Relaxed point defects in AlSiNC (Pmc21)

Each is one defect in a periodic cell, named by the atoms that it adds and removes. Nearby atoms may have rearranged, and its site needn't be the most stable one. Unless it was free, the lattice is the bulk crystal's, which may come from another functional.

One interstitial N atom (Al24C24N25Si24, charge +3), loosely relaxed in r2SCAN:
97
Lattice="0 0 -10.0605 9.26 0 -5.0302 0 -10.7009 0" pbc="T T T"
C 7.722 -6.278 -13.232
C 6.174 -3.637 -13.23
N 6.173 -8.847 -13.144
N 7.718 -0.857 -13.114
Si 6.122 -7.11 -12.989
Si 7.72 -4.474 -12.618
Al 4.632 -9.788 -12.509
Al 7.732 -9.796 -12.509
Al 6.179 -1.792 -12.536
C 5.809 -6.901 -11.009
C 3.041 -7.087 -10.748
C 7.72 -4.457 -10.709
C 1.538 -4.416 -10.717
C 4.617 -4.393 -10.736
N 7.767 -9.906 -10.606
N 1.559 -9.846 -10.603
N 4.667 -9.836 -10.597
N 6.185 -1.87 -10.6
N 3.082 -1.836 -10.613
N 6.708 -7.391 -10.339
Si 1.494 -6.199 -10.091
Si 3.047 -3.534 -10.064
Al 0.018 -8.926 -10.007
Al 3.093 -8.928 -10.011
Si 4.343 -6.062 -10.031
Si 8.03 -6.121 -9.962
Si 6.181 -3.583 -10.049
Al 7.751 -0.981 -9.983
Al 1.539 -0.912 -9.984
Al 4.628 -0.946 -9.991
Al 6.242 -9.207 -9.867
C 1.54 -6.281 -8.207
C 4.627 -6.28 -8.217
C 7.744 -6.269 -8.152
C 0 -3.638 -8.202
C 3.088 -3.629 -8.215
C 6.179 -3.634 -8.201
N 0.004 -8.854 -8.076
N 3.092 -8.86 -8.091
N 1.545 -0.855 -8.091
N 4.635 -0.854 -8.099
N 7.722 -0.859 -8.09
N 6.185 -8.881 -8.029
Si 0.013 -7.138 -7.56
Si 3.07 -7.146 -7.561
Si 6.178 -7.135 -7.551
Si 1.544 -4.476 -7.586
Si 4.632 -4.451 -7.582
Si 7.72 -4.443 -7.559
Al 1.548 -9.796 -7.467
Al 0.008 -1.793 -7.514
Al 3.087 -1.786 -7.508
Al 6.175 -1.787 -7.501
Al 4.61 -9.808 -7.446
Al 7.758 -9.812 -7.434
C 0.082 -7.092 -5.692
C 3.11 -7.085 -5.712
C 6.175 -7.066 -5.684
C 1.558 -4.426 -5.689
C 4.633 -4.406 -5.695
C 7.72 -4.408 -5.675
N 1.565 -9.859 -5.574
N 4.632 -9.864 -5.567
N 7.74 -9.86 -5.556
N 0.021 -1.869 -5.583
N 3.096 -1.847 -5.578
N 6.178 -1.848 -5.57
Si 1.609 -6.21 -5.074
Si 4.609 -6.195 -5.145
Si 7.728 -6.196 -5.101
Al 6.182 -8.953 -5.049
Al 0.041 -8.943 -4.98
Al 3.098 -8.925 -4.993
Si 0.03 -3.566 -5.035
Si 3.088 -3.561 -5.042
Si 6.175 -3.565 -5.033
Si 9.259 -3.562 -5.029
Al 1.559 -0.925 -4.958
Al 4.635 -0.93 -4.947
Al 7.722 -0.932 -4.946
C 1.536 -6.277 -3.179
C 4.566 -6.245 -3.243
C 0.002 -3.633 -3.179
C 3.076 -3.62 -3.185
N 0.008 -8.858 -3.051
N 3.095 -8.85 -3.056
N 1.545 -0.851 -3.063
N 4.637 -0.851 -3.047
Si 3.057 -7.13 -2.559
Si 1.543 -4.473 -2.556
Si 4.613 -4.448 -2.59
Si 0.028 -7.149 -2.502
Al 0.012 -1.79 -2.473
Al 3.084 -1.782 -2.486
Al 1.555 -9.794 -2.438
C -0.001 -7.083 -0.649
N 0.005 -1.847 -0.541

One interstitial N atom (Al24C24N25Si24, charge -1), loosely relaxed in r2SCAN:
97
Lattice="0 0 -10.0605 9.26 0 -5.0302 0 -10.7009 0" pbc="T T T"
C 6.19 -3.649 -13.293
C 7.735 -6.311 -13.242
N 7.792 -0.816 -13.219
N 6.191 -8.867 -13.119
Al 6.191 -1.724 -12.808
Si 7.748 -4.499 -12.679
Si 6.191 -7.137 -12.581
Al 4.643 -9.8 -12.498
Al 7.739 -9.8 -12.497
N 6.189 -1.694 -10.997
C 4.65 -4.433 -10.792
C 7.736 -4.434 -10.794
C 3.111 -7.075 -10.724
C 6.19 -7.084 -10.725
C 1.577 -4.422 -10.729
N 1.562 -9.859 -10.611
N 4.646 -9.88 -10.597
N 7.736 -9.88 -10.596
N 3.129 -1.857 -10.609
N 9.252 -1.854 -10.609
Si 6.192 -3.429 -10.496
Si 1.569 -6.221 -10.109
Si 4.66 -6.211 -10.112
Si 7.72 -6.211 -10.112
Si 0.04 -3.582 -10.071
Si 3.135 -3.587 -10.083
Si 9.249 -3.585 -10.085
Al 0.027 -8.907 -10.023
Al 3.115 -8.926 -10.033
Al 6.191 -8.933 -10.036
Al 4.731 -1.008 -9.967
Al 7.647 -1.012 -9.965
Al 1.584 -0.931 -9.996
N 6.193 -2.798 -8.982
C 1.555 -6.277 -8.21
C 4.635 -6.293 -8.21
C 7.747 -6.292 -8.21
C 0.029 -3.623 -8.222
C 3.121 -3.637 -8.218
N 0.023 -8.856 -8.088
N 3.085 -8.848 -8.103
N 6.19 -8.841 -8.102
N 1.559 -0.861 -8.099
N 4.618 -0.792 -8.044
N 7.764 -0.79 -8.044
C 6.193 -3.676 -7.83
Si 0.02 -7.129 -7.55
Si 3.092 -7.127 -7.566
Si 6.191 -7.116 -7.564
Si 1.564 -4.474 -7.597
Al 1.562 -9.794 -7.481
Al 4.636 -9.742 -7.481
Al 7.745 -9.74 -7.481
Si 4.615 -4.519 -7.52
Si 7.77 -4.518 -7.52
Al 0.003 -1.786 -7.521
Al 3.111 -1.79 -7.526
Al 6.192 -1.733 -7.486
C 0.01 -7.074 -5.693
C 3.092 -7.077 -5.704
C 6.19 -7.063 -5.702
C 1.546 -4.423 -5.699
N 1.56 -9.859 -5.582
N 4.642 -9.808 -5.592
N 7.74 -9.807 -5.593
C 4.606 -4.455 -5.644
C 7.774 -4.455 -5.643
N 3.082 -1.857 -5.6
N 6.192 -1.79 -5.514
Si 1.556 -6.222 -5.079
Si 4.636 -6.241 -5.065
Si 7.745 -6.241 -5.065
Si 6.191 -3.575 -5.114
Al 0.007 -8.926 -5.002
Al 3.094 -8.907 -4.994
Al 6.191 -8.901 -4.997
Si 3.081 -3.582 -5.039
Al 1.539 -0.931 -4.966
Al 4.608 -0.884 -5.02
Al 7.775 -0.883 -5.021
C 1.567 -6.278 -3.181
C 4.645 -6.311 -3.182
C 0.001 -3.637 -3.19
C 3.092 -3.623 -3.19
N 4.59 -0.816 -3.158
N 3.098 -8.858 -3.058
N 0.036 -8.847 -3.072
N 1.561 -0.861 -3.069
Si 1.557 -4.476 -2.566
Si 4.633 -4.499 -2.616
Si 0.029 -7.126 -2.533
Si 3.102 -7.13 -2.521
Al 0.01 -1.789 -2.495
Al 3.118 -1.786 -2.491
Al 1.558 -9.794 -2.45
C 0.03 -7.077 -0.672
N 0.04 -1.857 -0.57

One interstitial N atom (Al24C24N25Si24, charge -3), loosely relaxed in r2SCAN:
97
Lattice="0 0 -10.0605 9.26 0 -5.0302 0 -10.7009 0" pbc="T T T"
C 6.173 -3.644 -13.263
N 6.171 -8.851 -13.174
C 7.718 -6.285 -13.221
C 9.249 -3.646 -13.211
N 7.693 -0.855 -13.195
Al 4.623 -9.792 -12.554
Al 7.72 -9.792 -12.555
Si 6.172 -7.152 -12.57
Si 7.707 -4.488 -12.607
Al 6.173 -1.788 -12.579
Al 9.179 -1.78 -12.517
N 4.548 -9.835 -10.71
N 7.795 -9.832 -10.711
C 3.079 -7.07 -10.729
C 6.172 -7.129 -10.705
C 1.547 -4.432 -10.708
C 4.63 -4.438 -10.715
C 7.713 -4.439 -10.715
N 6.173 -1.906 -10.696
N 1.521 -9.853 -10.616
N 3.132 -1.84 -10.586
N 9.212 -1.839 -10.586
Al 3.081 -8.916 -10.058
Si 1.542 -6.231 -10.102
Si 4.642 -6.237 -10.096
Si 7.701 -6.237 -10.096
Si 3.093 -3.562 -10.062
Si 6.172 -3.563 -10.092
Si 9.251 -3.562 -10.063
Si 0.015 -3.579 -10.036
Al 1.589 -0.919 -9.955
Al 6.172 -9.077 -9.903
Al 4.748 -0.841 -9.83
Al 7.597 -0.841 -9.83
N 6.173 -10.697 -8.833
C 1.539 -6.304 -8.203
C 4.615 -6.198 -8.199
C 7.728 -6.199 -8.199
C 3.026 -3.655 -8.207
C 6.172 -3.556 -8.224
N 0.012 -8.853 -8.133
N 3.115 -8.856 -8.121
N 9.228 -8.856 -8.121
N 1.441 -0.855 -8.071
N 6.17 -8.576 -7.982
N 4.315 -0.987 -7.921
N 8.031 -0.988 -7.921
Al 4.761 -9.868 -7.612
Al 7.582 -9.87 -7.612
Si 0 -7.141 -7.559
Si 3.113 -7.13 -7.569
Si 9.231 -7.13 -7.569
Si 1.526 -4.513 -7.576
Si 4.613 -4.408 -7.597
Si 7.732 -4.408 -7.597
Al 6.173 -1.604 -7.629
Al 1.566 -9.789 -7.491
Si 6.172 -6.968 -7.51
Al 2.89 -1.872 -7.428
C 0.005 -7.07 -5.698
C 3.096 -7.061 -5.703
C 9.248 -7.06 -5.702
C 6.172 -6.987 -5.655
C 1.538 -4.43 -5.677
C 4.617 -4.388 -5.689
C 7.728 -4.388 -5.689
N 1.563 -9.853 -5.586
N 4.647 -9.838 -5.627
N 7.697 -9.838 -5.629
N 6.173 -1.831 -5.62
N 3.01 -1.875 -5.516
Al 6.172 -8.885 -5.071
Si 1.543 -6.23 -5.073
Si 4.627 -6.19 -5.057
Si 7.717 -6.19 -5.057
Si 6.173 -3.542 -5.066
Al 4.613 -0.916 -5.052
Al 7.733 -0.916 -5.052
Al 0.003 -8.916 -5.028
Al 3.113 -8.918 -5.04
Al 9.231 -8.918 -5.04
Si 3.071 -3.58 -5.005
Al 1.496 -0.919 -4.925
C 1.544 -6.305 -3.174
C 4.626 -6.285 -3.161
C 0.058 -3.655 -3.179
C 3.095 -3.647 -3.15
N 3.071 -8.853 -3.103
N 4.652 -0.856 -3.134
N 1.644 -0.856 -3.042
Al 1.517 -9.79 -2.46
Si 3.084 -7.142 -2.53
Si 1.557 -4.514 -2.546
Si 4.639 -4.488 -2.547
Al 3.166 -1.781 -2.457
Al 0.195 -1.873 -2.398
N 0.075 -1.875 -0.486

One interstitial N atom (Al24C24N25Si24, charge -2, atomic moments summing to 0.8 μB), loosely relaxed in r2SCAN:
97
Lattice="0 0 -10.0605 9.26 0 -5.0302 0 -10.7009 0" pbc="T T T"
C 6.17 -3.645 -13.27
N 6.171 -8.854 -13.154
C 7.715 -6.285 -13.225
C 9.247 -3.643 -13.225
N 7.691 -0.853 -13.182
Si 6.173 -7.146 -12.567
Si 9.257 -7.135 -12.587
Si 7.706 -4.489 -12.615
Al 6.171 -1.798 -12.587
Al 4.631 -9.792 -12.527
Al 7.716 -9.79 -12.536
Al 9.187 -1.787 -12.534
N 4.582 -9.854 -10.658
N 7.776 -9.848 -10.675
C 3.083 -7.075 -10.722
C 6.172 -7.131 -10.703
C 1.545 -4.428 -10.716
C 4.63 -4.44 -10.717
C 7.715 -4.439 -10.721
N 6.174 -1.914 -10.705
N 1.532 -9.851 -10.612
N 3.119 -1.848 -10.602
N 9.228 -1.849 -10.606
Si 1.543 -6.228 -10.102
Si 4.642 -6.239 -10.094
Si 7.702 -6.238 -10.098
Si 0.009 -3.578 -10.051
Si 3.09 -3.57 -10.069
Si 6.173 -3.576 -10.096
Si 9.254 -3.571 -10.07
Al 3.088 -8.918 -10.038
Al 1.577 -0.919 -9.968
Al 6.182 -9.062 -9.905
Al 4.713 -0.9 -9.89
Al 7.641 -0.895 -9.91
N 6.201 -0.116 -8.757
C 1.536 -6.295 -8.204
C 4.615 -6.206 -8.196
C 7.724 -6.209 -8.2
C 3.036 -3.642 -8.212
C 6.17 -3.557 -8.226
N 0.004 -8.853 -8.119
N 3.102 -8.842 -8.103
N 9.239 -8.844 -8.108
N 1.439 -0.85 -8.083
N 6.164 -8.618 -8.002
N 4.307 -0.917 -7.991
N 8.034 -0.918 -8
Al 7.629 -9.818 -7.552
Si 3.102 -7.116 -7.559
Si 9.24 -7.117 -7.563
Si 1.527 -4.504 -7.583
Si 4.613 -4.415 -7.596
Si 7.728 -4.417 -7.599
Al 6.161 -1.634 -7.609
Al 1.556 -9.784 -7.486
Al 4.707 -9.822 -7.544
Si 6.169 -6.988 -7.518
Al 2.902 -1.849 -7.455
C 0.002 -7.073 -5.696
C 3.092 -7.06 -5.694
C 9.251 -7.06 -5.699
C 6.172 -7.003 -5.663
C 1.538 -4.428 -5.685
C 4.619 -4.393 -5.692
C 7.724 -4.392 -5.695
N 1.558 -9.851 -5.581
N 4.643 -9.836 -5.607
N 7.701 -9.836 -5.613
N 6.172 -1.823 -5.627
N 3.03 -1.864 -5.541
Si 1.539 -6.227 -5.072
Si 4.628 -6.196 -5.057
Si 7.717 -6.195 -5.061
Si 6.172 -3.548 -5.07
Al 0.002 -8.915 -5.014
Al 3.104 -8.912 -5.019
Al 6.172 -8.884 -5.04
Al 9.243 -8.912 -5.025
Si 3.073 -3.577 -5.021
Al 4.615 -0.912 -5.025
Al 7.728 -0.912 -5.027
Al 1.507 -0.918 -4.936
C 1.547 -6.296 -3.174
C 4.627 -6.285 -3.161
C 0.046 -3.645 -3.183
C 3.096 -3.643 -3.165
N 3.082 -8.853 -3.081
N 1.639 -0.852 -3.051
N 4.65 -0.853 -3.118
Si 1.558 -4.505 -2.553
Si 4.636 -4.489 -2.551
Al 1.527 -9.785 -2.455
Si 3.086 -7.135 -2.522
Al 3.155 -1.788 -2.47
Al 0.178 -1.854 -2.427
N 0.053 -1.865 -0.515

One interstitial C atom (Al24C25N24Si24, charge +2), loosely relaxed in r2SCAN:
97
Lattice="0 0 -10.0605 9.26 0 -5.0302 0 -10.7009 0" pbc="T T T"
C 7.746 -6.299 -13.242
C 6.18 -3.643 -13.249
N 6.185 -8.856 -13.127
N 7.721 -0.868 -13.14
Al 7.72 -9.803 -12.551
Si 6.188 -7.13 -12.599
Si 7.723 -4.482 -12.632
Al 6.174 -1.797 -12.564
Al 4.642 -9.794 -12.52
C 3.083 -7.081 -10.755
C 6.135 -7.066 -10.731
C 1.545 -4.41 -10.743
C 4.623 -4.416 -10.73
C 7.684 -4.368 -10.727
N 1.566 -9.867 -10.648
N 4.64 -9.839 -10.623
N 7.735 -9.846 -10.639
N 3.093 -1.849 -10.626
N 6.159 -1.825 -10.63
C 8.933 -6.81 -10.462
Si 1.567 -6.202 -10.17
Si 4.585 -6.213 -10.114
Si 3.087 -3.57 -10.083
Si 9.253 -3.575 -10.069
Si 6.137 -3.525 -10.078
Al 3.092 -8.916 -10.047
Al 6.175 -8.91 -10.035
Al 1.55 -0.932 -10.013
Al 4.622 -0.905 -10.006
Al 7.712 -0.94 -10.017
Si 7.417 -6.029 -9.95
C 1.594 -6.266 -8.281
N 0.004 -8.922 -8.217
C 4.637 -6.279 -8.218
C 0.006 -3.641 -8.215
C 3.091 -3.636 -8.225
C 6.171 -3.623 -8.222
C 9.257 -3.637 -8.219
N 3.087 -8.854 -8.106
N 6.177 -8.849 -8.107
C 7.674 -6.253 -8.134
N 1.551 -0.869 -8.117
N 4.633 -0.85 -8.111
N 7.721 -0.855 -8.124
Si 0.069 -7.194 -7.914
Si 3.112 -7.128 -7.59
Si 9.253 -7.12 -7.573
Si 1.551 -4.477 -7.621
Si 4.632 -4.477 -7.599
Si 7.71 -4.442 -7.557
Al 1.558 -9.81 -7.509
Al 4.635 -9.79 -7.491
Al 7.701 -9.798 -7.497
Si 6.149 -7.137 -7.531
Al 0.009 -1.799 -7.532
Al 3.097 -1.797 -7.536
Al 6.173 -1.784 -7.523
C 0.529 -7.459 -6.07
C 3.153 -7.084 -5.714
C 6.187 -7.089 -5.688
C 1.546 -4.427 -5.712
C 4.645 -4.429 -5.702
C 7.721 -4.413 -5.68
N 1.594 -9.925 -5.598
N 4.649 -9.859 -5.596
N 7.712 -9.871 -5.616
N 0.006 -1.862 -5.595
N 3.11 -1.869 -5.603
N 6.181 -1.853 -5.592
Si 4.685 -6.212 -5.069
Si 7.72 -6.215 -5.103
Si 3.118 -3.571 -5.056
Al 0.049 -9.142 -4.95
Al 3.119 -8.94 -5.013
Al 6.185 -8.928 -5.005
Si 1.768 -6.121 -5.021
Si 6.178 -3.573 -5.044
Al 1.573 -0.984 -4.974
Al 4.643 -0.926 -4.978
Al 7.722 -0.934 -4.978
C 1.552 -6.285 -3.19
C 4.647 -6.282 -3.182
C 3.093 -3.639 -3.201
N 0.008 -8.856 -3.088
N 3.1 -8.861 -3.089
N 1.548 -0.866 -3.085
N 4.633 -0.857 -3.082
Si 1.546 -4.455 -2.566
Si 4.637 -4.48 -2.566
Al 1.576 -9.804 -2.467
Si 3.114 -7.143 -2.542
Al 0.003 -1.792 -2.495
Al 3.097 -1.797 -2.495
C 0.01 -7.076 -0.682
N 0.004 -1.854 -0.564
Al 0.007 -8.965 -0.07
Si 0.004 -3.574 -0.015

One interstitial C atom (Al24C25N24Si24, charge +4), loosely relaxed in r2SCAN:
97
Lattice="0 0 -10.0605 9.26 0 -5.0302 0 -10.7009 0" pbc="T T T"
Al 9.256 -8.925 -15.067
C 7.723 -6.275 -13.244
C 6.174 -3.626 -13.246
N 6.174 -8.867 -13.129
N 7.715 -0.854 -13.134
Si 7.724 -4.466 -12.658
Si 6.173 -7.147 -12.63
Si 9.258 -7.135 -12.602
Al 6.173 -1.774 -12.564
Al 4.628 -9.79 -12.515
Al 7.72 -9.79 -12.514
C 6.174 -7.082 -10.763
C 4.62 -4.412 -10.751
C 7.73 -4.41 -10.751
C 3.085 -7.065 -10.725
C 1.546 -4.416 -10.728
N 4.629 -9.855 -10.614
N 7.72 -9.855 -10.613
N 1.544 -9.833 -10.622
N 6.175 -1.86 -10.598
N 3.084 -1.845 -10.623
Si 4.637 -6.209 -10.256
Si 7.709 -6.206 -10.256
Si 6.174 -3.578 -10.226
Al 3.092 -8.916 -10.052
Al 6.175 -8.934 -10.062
Al 9.258 -8.917 -10.051
Si 1.549 -6.2 -10.122
Si 0.03 -3.553 -10.052
Si 3.077 -3.558 -10.101
Al 1.548 -0.903 -10.004
Al 4.619 -0.925 -10.013
Al 7.73 -0.925 -10.013
C 6.174 -5.398 -8.307
C 6.175 -3.902 -8.268
C 1.561 -6.269 -8.224
C 4.878 -6.149 -8.246
C 7.47 -6.147 -8.233
C 0.002 -3.619 -8.212
C 3.039 -3.604 -8.233
N 6.174 -8.927 -8.105
N 0.001 -8.844 -8.106
N 3.121 -8.835 -8.109
N 9.226 -8.834 -8.108
N 4.637 -0.913 -8.11
N 7.711 -0.912 -8.109
N 1.545 -0.832 -8.108
Si 1.515 -4.467 -7.587
Al 1.535 -9.777 -7.485
Al 4.62 -9.843 -7.478
Al 7.728 -9.843 -7.477
Si 3.009 -7.174 -7.528
Si 4.458 -4.377 -7.482
Si 7.892 -4.376 -7.481
Al 0.002 -1.773 -7.523
Al 3.055 -1.769 -7.508
Al 6.174 -1.77 -7.502
Si 6.174 -7.337 -7.444
C 0.004 -7.064 -5.695
C 3.1 -7.058 -5.714
C 6.174 -7.101 -5.659
C 9.248 -7.058 -5.713
C 1.543 -4.415 -5.698
C 4.618 -4.41 -5.662
C 7.731 -4.41 -5.662
N 4.63 -9.864 -5.594
N 7.719 -9.864 -5.592
N 1.546 -9.834 -5.592
N 6.174 -1.871 -5.61
N 0.005 -1.846 -5.593
N 3.079 -1.847 -5.585
Si 1.538 -6.198 -5.09
Si 4.625 -6.226 -5.065
Si 7.722 -6.225 -5.067
Si 0.012 -3.558 -5.069
Al 6.174 -8.964 -4.975
Al 3.093 -8.925 -5.007
Si 3.06 -3.554 -5.021
Si 6.175 -3.566 -5.03
Al 1.541 -0.904 -4.974
Al 4.621 -0.928 -4.966
Al 7.728 -0.928 -4.965
C 1.527 -6.27 -3.19
C 4.624 -6.275 -3.185
C 0.051 -3.603 -3.202
C 3.087 -3.62 -3.181
N 3.086 -8.844 -3.076
N 4.632 -0.854 -3.075
N 1.543 -0.832 -3.078
Si 1.574 -4.467 -2.556
Si 4.625 -4.466 -2.596
Al 1.554 -9.777 -2.454
Si 0.078 -7.174 -2.497
Si 3.089 -7.135 -2.54
Al 0.034 -1.769 -2.478
Al 3.086 -1.774 -2.493
N 0.01 -1.847 -0.554

One interstitial C atom (Al24C25N24Si24, charge -2), loosely relaxed in r2SCAN:
97
Lattice="0 0 -10.0605 9.26 0 -5.0302 0 -10.7009 0" pbc="T T T"
C 6.19 -3.668 -13.261
N 6.191 -8.844 -13.163
C 7.732 -6.289 -13.243
C 9.254 -3.627 -13.246
N 7.684 -0.843 -13.155
Si 6.186 -7.133 -12.59
Si 7.731 -4.496 -12.624
Al 6.171 -1.809 -12.609
Al 7.719 -9.787 -12.511
Al 9.17 -1.793 -12.523
N 4.617 -9.808 -10.733
C 3.097 -7.076 -10.736
C 6.188 -7.09 -10.732
C 1.566 -4.426 -10.731
C 4.648 -4.436 -10.734
C 7.74 -4.439 -10.732
N 3.121 -1.87 -10.681
N 6.186 -1.909 -10.73
N 1.553 -9.856 -10.616
N 7.713 -9.861 -10.614
N 9.233 -1.846 -10.603
Al 0.002 -8.925 -10.052
Si 1.559 -6.224 -10.115
Si 4.646 -6.227 -10.113
Si 7.731 -6.234 -10.113
Si 0.028 -3.571 -10.074
Si 3.114 -3.563 -10.101
Si 6.195 -3.577 -10.108
Al 6.143 -8.965 -9.999
Al 3.112 -8.933 -10.025
Al 9.252 -8.929 -10.031
Al 1.619 -0.92 -9.96
Al 4.682 -0.868 -10.011
Al 7.612 -0.922 -9.923
C 5.461 -0.553 -8.279
N 3.886 -0.524 -8.31
C 7.762 -6.253 -8.217
C 1.538 -6.244 -8.217
C 4.636 -6.212 -8.215
C 6.233 -3.658 -8.237
C 3.088 -3.604 -8.232
N 0.006 -8.851 -8.109
N 9.243 -8.872 -8.1
N 3.071 -8.725 -8.104
N 6.19 -8.67 -8.103
N 1.369 -0.856 -8.086
N 7.968 -0.897 -8.075
Si 0.016 -7.129 -7.567
Si 3.092 -7.055 -7.57
Si 6.196 -7.027 -7.566
Si 1.544 -4.462 -7.602
Si 7.771 -4.485 -7.607
Si 4.653 -4.429 -7.611
Al 1.589 -9.786 -7.512
Al 7.585 -9.849 -7.525
Al 4.654 -9.703 -7.519
Al 6.434 -1.863 -7.473
Al 2.916 -1.785 -7.515
C 0.018 -7.081 -5.705
C 3.099 -7.04 -5.707
C 6.189 -7.031 -5.702
C 1.555 -4.411 -5.703
C 4.65 -4.402 -5.709
C 7.751 -4.421 -5.704
N 7.709 -9.851 -5.603
N 1.55 -9.843 -5.603
N 4.629 -9.813 -5.595
N 6.239 -1.882 -5.557
N 3.086 -1.849 -5.603
Si 1.553 -6.218 -5.081
Si 4.643 -6.205 -5.082
Si 7.739 -6.219 -5.079
Si 3.105 -3.575 -5.057
Al 4.665 -0.906 -5.054
Al 3.084 -8.894 -5.03
Al 6.183 -8.892 -5.033
Si 0.01 -3.566 -5.046
Si 6.203 -3.596 -5.043
Al 1.532 -0.911 -4.982
Al 7.765 -0.914 -4.978
C 1.557 -6.293 -3.183
C 4.642 -6.288 -3.184
C 0.054 -3.638 -3.188
C 3.113 -3.649 -3.202
N 3.077 -8.846 -3.103
N 4.657 -0.855 -3.146
N 1.637 -0.848 -3.094
Si 1.573 -4.497 -2.568
Si 4.649 -4.494 -2.568
Al 1.541 -9.79 -2.46
Al 4.634 -9.779 -2.521
Si 0.006 -7.148 -2.539
Si 3.098 -7.134 -2.535
Al 0.155 -1.811 -2.472
Al 3.148 -1.796 -2.524
C 0.015 -7.078 -0.675
N 0.063 -1.854 -0.548

One interstitial C atom (Al24C25N24Si24, charge -4), loosely relaxed in r2SCAN:
97
Lattice="0 0 -10.0605 9.26 0 -5.0302 0 -10.7009 0" pbc="T T T"
C 6.174 -3.658 -13.282
N 6.172 -8.848 -13.205
C 7.723 -6.288 -13.23
C 9.247 -3.653 -13.219
N 7.689 -0.863 -13.236
Al 7.721 -9.799 -12.597
Si 6.173 -7.161 -12.583
Si 7.705 -4.494 -12.615
Al 6.172 -1.792 -12.615
Al 9.159 -1.779 -12.529
N 4.533 -9.842 -10.771
N 7.811 -9.837 -10.769
C 3.08 -7.075 -10.74
C 6.173 -7.135 -10.716
C 1.549 -4.438 -10.72
C 4.631 -4.443 -10.726
C 7.717 -4.444 -10.726
N 6.174 -1.925 -10.75
N 1.522 -9.854 -10.629
N 3.137 -1.846 -10.598
N 9.21 -1.845 -10.599
Al 3.095 -8.928 -10.075
Al 9.252 -8.927 -10.075
Si 1.544 -6.235 -10.115
Si 4.646 -6.24 -10.105
Si 7.701 -6.24 -10.106
Si 3.094 -3.562 -10.074
Si 6.174 -3.556 -10.111
Si 9.252 -3.561 -10.075
Si 0.022 -3.581 -10.043
Al 1.601 -0.919 -9.96
Al 6.173 -9.099 -9.892
Al 4.766 -0.829 -9.817
Al 7.579 -0.83 -9.817
C 6.172 -10.689 -8.781
N 0.021 -8.852 -8.157
C 1.538 -6.31 -8.215
C 4.61 -6.176 -8.21
C 7.736 -6.177 -8.212
C 3.012 -3.659 -8.223
C 6.173 -3.552 -8.238
N 3.114 -8.853 -8.135
N 9.231 -8.853 -8.136
N 1.415 -0.856 -8.083
N 6.173 -8.516 -7.95
N 4.262 -1.007 -7.888
N 8.087 -1.009 -7.898
Al 4.788 -9.881 -7.62
Al 7.559 -9.883 -7.621
Si 0.003 -7.15 -7.572
Si 3.12 -7.133 -7.585
Si 9.226 -7.133 -7.586
Si 1.524 -4.523 -7.589
Si 4.608 -4.391 -7.611
Si 7.738 -4.392 -7.612
Al 6.174 -1.586 -7.633
Al 1.573 -9.793 -7.505
Si 6.173 -6.925 -7.511
Al 2.848 -1.887 -7.429
C 0.007 -7.075 -5.71
C 3.098 -7.057 -5.717
C 9.248 -7.058 -5.717
C 6.173 -6.958 -5.655
C 1.537 -4.437 -5.69
C 4.612 -4.38 -5.701
C 7.735 -4.381 -5.701
N 1.564 -9.855 -5.599
N 4.641 -9.829 -5.63
N 7.704 -9.83 -5.631
N 6.175 -1.839 -5.628
N 2.987 -1.886 -5.518
Al 3.111 -8.917 -5.056
Al 6.173 -8.873 -5.112
Al 9.235 -8.918 -5.056
Si 1.542 -6.235 -5.085
Si 4.625 -6.181 -5.065
Si 7.721 -6.182 -5.066
Si 6.174 -3.541 -5.081
Al 4.604 -0.92 -5.104
Al 7.743 -0.919 -5.099
Si 3.065 -3.58 -5.012
Al 1.486 -0.919 -4.93
C 1.548 -6.311 -3.186
C 4.624 -6.288 -3.17
C 0.074 -3.66 -3.193
C 3.1 -3.654 -3.158
N 4.656 -0.865 -3.178
N 3.065 -8.85 -3.127
N 1.671 -0.856 -3.051
Si 1.563 -4.523 -2.559
Si 4.642 -4.493 -2.556
Al 1.514 -9.793 -2.474
Al 4.623 -9.801 -2.538
Si 3.084 -7.15 -2.542
Al 3.187 -1.78 -2.468
Al 0.239 -1.888 -2.399
N 0.099 -1.885 -0.488
